Relaxed structures: P63/mmc C(0001) on I4/mmm BaO2(110)

7 cells of C(0001) on 2 of BaO2(110), with [1-100] along [1-11]; the film is strained by +2.0% and −2.1% in the plane and +0.2% along its normal. The learned potential PET-MAD placed the film on the substrate, for up to three pairs of terminations. DFT then relaxed up to 6 Å on each side of the interface, with the rest of the substrate held and the rest of the film rigid, and the same atoms of each slab alone.

The interface (14 Ba, 56 C and 28 O atoms), relaxed in r2SCAN+rVV10:
98
Lattice="4.3344 0 0 -2.0397 8.4255 0 0 0 43.2" pbc="T T F"
O 2.243 1.648 6.746
O 1.078 2.562 6.749
Ba -1.019 4.209 6.739
O 1.223 5.861 6.746
O 0.058 6.774 6.749
Ba -2.039 8.422 6.739
O 3.751 0.458 9.356
Ba 1.657 2.102 9.384
O -0.436 3.755 9.35
O 2.731 4.671 9.356
Ba 0.637 6.315 9.384
O -1.456 7.967 9.35
Ba 0 0 12.067
O 2.243 1.646 12.067
O 1.072 2.567 12.067
Ba -1.02 4.213 12.067
O 1.223 5.859 12.067
O 0.052 6.78 12.067
O 3.749 0.461 14.747
Ba 1.657 2.106 14.747
O -0.434 3.752 14.747
O 2.729 4.673 14.747
Ba 0.637 6.319 14.747
O -1.454 7.965 14.747
Ba 0 0 17.427
O 2.243 1.646 17.427
O 1.072 2.567 17.427
Ba -1.02 4.213 17.427
O 1.223 5.859 17.427
O 0.052 6.78 17.427
O 3.752 0.456 20.122
Ba 1.658 2.109 20.124
O -0.44 3.754 20.133
O 2.733 4.671 20.132
Ba 0.635 6.316 20.124
O -1.459 7.968 20.122
Ba 0 0 22.751
O 2.245 1.648 22.758
O 1.085 2.562 22.76
Ba 3.311 4.211 22.776
O 1.205 5.861 22.762
O 0.048 6.777 22.758
C 2.488 0.571 26.012
C 3.926 0.575 26.018
C 0.343 1.774 25.997
C 1.776 1.777 25.997
C -0.372 2.981 25.986
C 2.525 2.976 25.985
C 0.376 4.181 25.98
C 1.814 4.184 25.979
C -0.336 5.389 25.991
C 2.562 5.384 25.988
C 0.414 6.588 26
C 1.847 6.591 26
C -1.736 7.791 26.02
C -0.298 7.795 26.013
C 1.074 0.558 29.372
C 3.972 0.552 29.371
C 1.823 1.758 29.37
C 3.259 1.76 29.369
C -0.326 2.959 29.366
C 1.111 2.966 29.367
C 1.86 4.165 29.366
C 3.296 4.167 29.366
C -0.29 5.367 29.368
C 1.147 5.373 29.367
C -1.001 6.575 29.37
C 1.897 6.572 29.37
C -0.254 7.775 29.371
C 1.182 7.779 29.371
C 2.425 0.585 32.723
C 3.864 0.588 32.723
C 0.276 1.789 32.723
C 1.715 1.792 32.723
C -0.434 2.995 32.723
C 2.462 2.993 32.723
C 0.313 4.196 32.723
C 1.752 4.199 32.723
C -0.397 5.402 32.723
C 2.498 5.4 32.723
C 0.349 6.604 32.723
C 1.788 6.606 32.723
C -1.8 7.807 32.723
C -0.361 7.81 32.723
C 0.889 0.614 36.243
C 3.785 0.611 36.242
C 1.636 1.815 36.242
C 3.075 1.818 36.243
C -0.513 3.018 36.242
C 0.926 3.022 36.243
C 1.673 4.222 36.242
C 3.111 4.225 36.243
C -0.476 5.426 36.242
C 0.962 5.429 36.243
C -1.187 6.633 36.243
C 1.709 6.629 36.242
C -0.44 7.833 36.242
C 0.999 7.836 36.243

The slab of I4/mmm BaO2(110) alone (14 Ba and 28 O atoms), relaxed in r2SCAN+rVV10:
42
Lattice="4.3344 0 0 -2.0397 8.4255 0 0 0 30.24" pbc="T T F"
O 2.243 1.648 7.117
O 1.078 2.562 7.12
Ba -1.019 4.209 7.11
O 1.223 5.861 7.117
O 0.058 6.774 7.12
Ba -2.039 8.422 7.11
O 3.751 0.458 9.727
O -0.436 3.755 9.722
O 2.731 4.671 9.727
O -1.456 7.967 9.722
Ba 1.657 2.102 9.755
Ba 0.637 6.315 9.755
Ba 0 0 12.438
O 2.243 1.646 12.438
O 1.072 2.567 12.438
Ba -1.02 4.213 12.438
O 1.223 5.859 12.438
O 0.052 6.78 12.438
O 3.749 0.461 15.118
Ba 1.657 2.106 15.118
O -0.434 3.752 15.118
O 2.729 4.673 15.118
Ba 0.637 6.319 15.118
O -1.454 7.965 15.118
Ba 0 0 17.799
O 2.243 1.646 17.799
O 1.072 2.567 17.799
Ba -1.02 4.213 17.799
O 1.223 5.859 17.799
O 0.052 6.78 17.799
O 3.753 0.46 20.497
Ba 1.657 2.108 20.491
O -0.438 3.758 20.496
O 2.733 4.672 20.497
Ba 0.637 6.321 20.491
O -1.458 7.971 20.496
Ba 0 0.003 23.116
O 2.24 1.652 23.12
O 1.073 2.569 23.117
Ba 3.313 4.216 23.116
O 1.22 5.864 23.12
O 0.054 6.782 23.117

The strained slab of P63/mmc C(0001) alone (56 C atoms), relaxed in r2SCAN+rVV10:
56
Lattice="4.3344 0 0 -2.0397 8.4255 0 0 0 24" pbc="T T F"
C 2.513 0.538 6.957
C 3.95 0.544 6.955
C 0.363 1.744 6.954
C 1.799 1.745 6.957
C 2.548 2.944 6.956
C -0.351 2.952 6.954
C 0.4 4.15 6.958
C 1.836 4.153 6.955
C -0.314 5.357 6.956
C 2.585 5.353 6.953
C 0.437 6.556 6.957
C 1.873 6.561 6.956
C -1.714 7.76 6.955
C -0.278 7.764 6.954
C 1.125 0.507 10.349
C 4.024 0.503 10.344
C 1.873 1.706 10.348
C 3.309 1.71 10.345
C -0.275 2.908 10.345
C 1.161 2.915 10.344
C -0.989 4.117 10.347
C 1.909 4.115 10.344
C -0.238 5.315 10.346
C 1.196 5.323 10.346
C -0.953 6.522 10.346
C 1.946 6.521 10.347
C -0.204 7.722 10.344
C 1.233 7.731 10.344
C 2.593 0.519 13.736
C 4.032 0.522 13.736
C 0.444 1.723 13.736
C 1.883 1.725 13.736
C -0.266 2.929 13.736
C 2.63 2.927 13.736
C 0.481 4.13 13.736
C 1.919 4.133 13.736
C -0.23 5.336 13.736
C 2.666 5.334 13.736
C 0.517 6.537 13.736
C 1.956 6.54 13.736
C -1.632 7.741 13.736
C -0.193 7.744 13.736
C 1.057 0.548 17.255
C 3.953 0.545 17.255
C 1.804 1.749 17.255
C 3.243 1.752 17.255
C -0.345 2.952 17.255
C 1.094 2.955 17.255
C 1.841 4.156 17.255
C 3.279 4.159 17.255
C -0.308 5.359 17.255
C 1.13 5.363 17.255
C -1.019 6.566 17.255
C 1.877 6.563 17.255
C -0.272 7.767 17.255
C 1.166 7.77 17.255
